Relaxed structures: V2CuS4

Hydrostatic pressure was applied to V2CuS4. The atoms and the lattice relaxed at each pressure.

V2CuS4 (Imm2), relaxed in r2SCAN (our DFT code):
{"group": "Imm2", "cell": {"a": 3.203, "b": 14.298, "c": 5.557}, "sites": [["Cu", "2a", 0, 0, 0.0031], ["S", "4d", 0, 0.1488, 0.9987], ["S", "4d", 0, 0.3505, 0.9985], ["V", "4d", 0, 0.2499, 0.3319]]}

V2CuS4 (Imm2), relaxed in PBEsol (our DFT code):
{"group": "Imm2", "cell": {"a": 3.141, "b": 14.256, "c": 5.459}, "sites": [["Cu", "2a", 0, 0, 0.0019], ["S", "4d", 0, 0.1485, 0.9989], ["S", "4d", 0, 0.3519, 0.9988], ["V", "4d", 0, 0.2498, 0.3319]]}

V2CuS4 (Imm2), relaxed in r2SCAN+D3(BJ)-ATM (our DFT code):
{"group": "Imm2", "cell": {"a": 3.184, "b": 14.227, "c": 5.524}, "sites": [["Cu", "2a", 0, 0, 0.0021], ["S", "4d", 0, 0.1488, 0.9985], ["S", "4d", 0, 0.3518, 0.999], ["V", "4d", 0, 0.2496, 0.332]]}

V2CuS4 (Imm2), relaxed in HSEsol (our DFT code):
{"group": "Imm2", "cell": {"a": 3.128, "b": 14.276, "c": 5.416}, "sites": [["Cu", "2a", 0, 0, 0.9977], ["S", "4d", 0, 0.1495, 0.0009], ["S", "4d", 0, 0.3506, 0.0016], ["V", "4d", 0, 0.25, 0.668]]}

V2CuS4 (Imm2), relaxed in HSE06 (our DFT code):
{"group": "Imm2", "cell": {"a": 3.171, "b": 14.408, "c": 5.485}, "sites": [["Cu", "2a", 0, 0, 0.9965], ["S", "4d", 0, 0.1498, 0.0009], ["S", "4d", 0, 0.349, 0.002], ["V", "4d", 0, 0.2502, 0.6682]]}

V2CuS4 (Imm2), relaxed in WC (SIESTA):
{"group": "Imm2", "cell": {"a": 3.154, "b": 14.382, "c": 5.482}, "sites": [["Cu", "2a", 0, 0, 0.0022], ["S", "4d", 0, 0.149, 0.9987], ["S", "4d", 0, 0.3526, 0.9989], ["V", "4d", 0, 0.2497, 0.3319]]}

V2CuS4 (Imm2), at 5 GPa, relaxed in r2SCAN (our DFT code):
{"group": "Imm2", "cell": {"a": 3.131, "b": 14.038, "c": 5.433}, "sites": [["Cu", "2a", 0, 0, 0.9972], ["S", "4d", 0, 0.1488, 0.9981], ["S", "4d", 0, 0.3556, 0.0009], ["V", "4d", 0, 0.2486, 0.333]]}

V2CuS4 (Imm2), at 5 GPa, relaxed in PBEsol (our DFT code):
{"group": "Imm2", "cell": {"a": 3.071, "b": 14.028, "c": 5.338}, "sites": [["Cu", "2a", 0, 0, 0.006], ["S", "4d", 0, 0.1484, 0.0017], ["S", "4d", 0, 0.3566, 0.9981], ["V", "4d", 0, 0.2485, 0.6666]]}

V2CuS4 (Imm2), at 5 GPa, relaxed in r2SCAN+D3(BJ)-ATM (our DFT code):
{"group": "Imm2", "cell": {"a": 3.114, "b": 13.983, "c": 5.406}, "sites": [["Cu", "2a", 0, 0, 0.9952], ["S", "4d", 0, 0.1488, 0.998], ["S", "4d", 0, 0.3566, 0.0016], ["V", "4d", 0, 0.2482, 0.3334]]}

V2CuS4 (Imm2), at 5 GPa, relaxed in HSEsol (our DFT code):
{"group": "Imm2", "cell": {"a": 3.063, "b": 14.047, "c": 5.309}, "sites": [["Cu", "2a", 0, 0, 0.0037], ["S", "4d", 0, 0.1492, 0.0015], ["S", "4d", 0, 0.355, 0.9992], ["V", "4d", 0, 0.2488, 0.6669]]}

V2CuS4 (Imm2), at 5 GPa, relaxed in HSE06 (our DFT code):
{"group": "Imm2", "cell": {"a": 3.098, "b": 14.156, "c": 5.364}, "sites": [["Cu", "2a", 0, 0, 0.9979], ["S", "4d", 0, 0.1495, 0.9985], ["S", "4d", 0, 0.354, 0.0003], ["V", "4d", 0, 0.249, 0.3329]]}

V2CuS4 (Imm2), at 5 GPa, relaxed in WC (SIESTA):
{"group": "Imm2", "cell": {"a": 3.081, "b": 14.129, "c": 5.358}, "sites": [["Cu", "2a", 0, 0, 0.0137], ["S", "4d", 0, 0.1488, 0.0011], ["S", "4d", 0, 0.3577, 0.9962], ["V", "4d", 0, 0.248, 0.6653]]}

V2CuS4 (Imm2), at 10 GPa, relaxed in r2SCAN (our DFT code):
{"group": "Imm2", "cell": {"a": 3.097, "b": 12.604, "c": 5.37}, "sites": [["Cu", "2a", 0, 0, 0.752], ["S", "4d", 0, 0.1364, 0.0339], ["S", "4d", 0, 0.3688, 0.0472], ["V", "4d", 0, 0.2458, 0.3735]]}

V2CuS4 (Imm2), at 10 GPa, relaxed in PBEsol (our DFT code):
{"group": "Imm2", "cell": {"a": 3.044, "b": 12.59, "c": 5.288}, "sites": [["Cu", "2a", 0, 0, 0.2484], ["S", "4d", 0, 0.1359, 0.9671], ["S", "4d", 0, 0.3696, 0.9513], ["V", "4d", 0, 0.2455, 0.6267]]}

V2CuS4 (Imm2), at 10 GPa, relaxed in r2SCAN+D3(BJ)-ATM (our DFT code):
{"group": "Imm2", "cell": {"a": 3.085, "b": 12.538, "c": 5.348}, "sites": [["Cu", "2a", 0, 0, 0.749], ["S", "4d", 0, 0.1355, 0.0352], ["S", "4d", 0, 0.3692, 0.047], ["V", "4d", 0, 0.2461, 0.374]]}

V2CuS4 (Imm2), at 10 GPa, relaxed in HSEsol (our DFT code):
{"group": "Imm2", "cell": {"a": 3.037, "b": 12.676, "c": 5.259}, "sites": [["Cu", "2a", 0, 0, 0.7516], ["S", "4d", 0, 0.1377, 0.034], ["S", "4d", 0, 0.3669, 0.0472], ["V", "4d", 0, 0.2459, 0.3736]]}

V2CuS4 (Imm2), at 10 GPa, relaxed in HSE06 (our DFT code):
{"group": "Imm2", "cell": {"a": 3.064, "b": 12.78, "c": 5.303}, "sites": [["Cu", "2a", 0, 0, 0.7527], ["S", "4d", 0, 0.1383, 0.0341], ["S", "4d", 0, 0.3662, 0.0466], ["V", "4d", 0, 0.246, 0.3735]]}

V2CuS4 (Imm2), at 10 GPa, relaxed in WC (SIESTA):
{"group": "Imm2", "cell": {"a": 3.062, "b": 12.647, "c": 5.321}, "sites": [["Cu", "2a", 0, 0, 0.2559], ["S", "4d", 0, 0.1347, 0.9631], ["S", "4d", 0, 0.3694, 0.9529], ["V", "4d", 0, 0.2467, 0.6254]]}

V2CuS4 (Imm2), at 20 GPa, relaxed in r2SCAN (our DFT code):
{"group": "Imm2", "cell": {"a": 3.032, "b": 12.296, "c": 5.254}, "sites": [["Cu", "2a", 0, 0, 0.7367], ["S", "4d", 0, 0.1321, 0.0406], ["S", "4d", 0, 0.3706, 0.0455], ["V", "4d", 0, 0.2477, 0.3761]]}

V2CuS4 (Imm2), at 20 GPa, relaxed in PBEsol (our DFT code):
{"group": "Imm2", "cell": {"a": 2.981, "b": 12.298, "c": 5.175}, "sites": [["Cu", "2a", 0, 0, 0.7363], ["S", "4d", 0, 0.1314, 0.0404], ["S", "4d", 0, 0.3713, 0.0461], ["V", "4d", 0, 0.2476, 0.376]]}

V2CuS4 (Imm2), at 20 GPa, relaxed in r2SCAN+D3(BJ)-ATM (our DFT code):
{"group": "Imm2", "cell": {"a": 3.021, "b": 12.246, "c": 5.236}, "sites": [["Cu", "2a", 0, 0, 0.7348], ["S", "4d", 0, 0.1314, 0.0417], ["S", "4d", 0, 0.3708, 0.0451], ["V", "4d", 0, 0.248, 0.3764]]}

V2CuS4 (Imm2), at 20 GPa, relaxed in HSEsol (our DFT code):
{"group": "Imm2", "cell": {"a": 2.979, "b": 12.353, "c": 5.158}, "sites": [["Cu", "2a", 0, 0, 0.2651], ["S", "4d", 0, 0.1334, 0.959], ["S", "4d", 0, 0.3688, 0.9542], ["V", "4d", 0, 0.2476, 0.6236]]}

V2CuS4 (Imm2), at 20 GPa, relaxed in HSE06 (our DFT code):
{"group": "Imm2", "cell": {"a": 3.003, "b": 12.43, "c": 5.198}, "sites": [["Cu", "2a", 0, 0, 0.7345], ["S", "4d", 0, 0.1337, 0.0413], ["S", "4d", 0, 0.3683, 0.0456], ["V", "4d", 0, 0.2478, 0.3765]]}

V2CuS4 (Imm2), at 20 GPa, relaxed in WC (SIESTA):
{"group": "Imm2", "cell": {"a": 2.999, "b": 12.335, "c": 5.208}, "sites": [["Cu", "2a", 0, 0, 0.2704], ["S", "4d", 0, 0.1299, 0.9551], ["S", "4d", 0, 0.3709, 0.9563], ["V", "4d", 0, 0.2492, 0.6228]]}
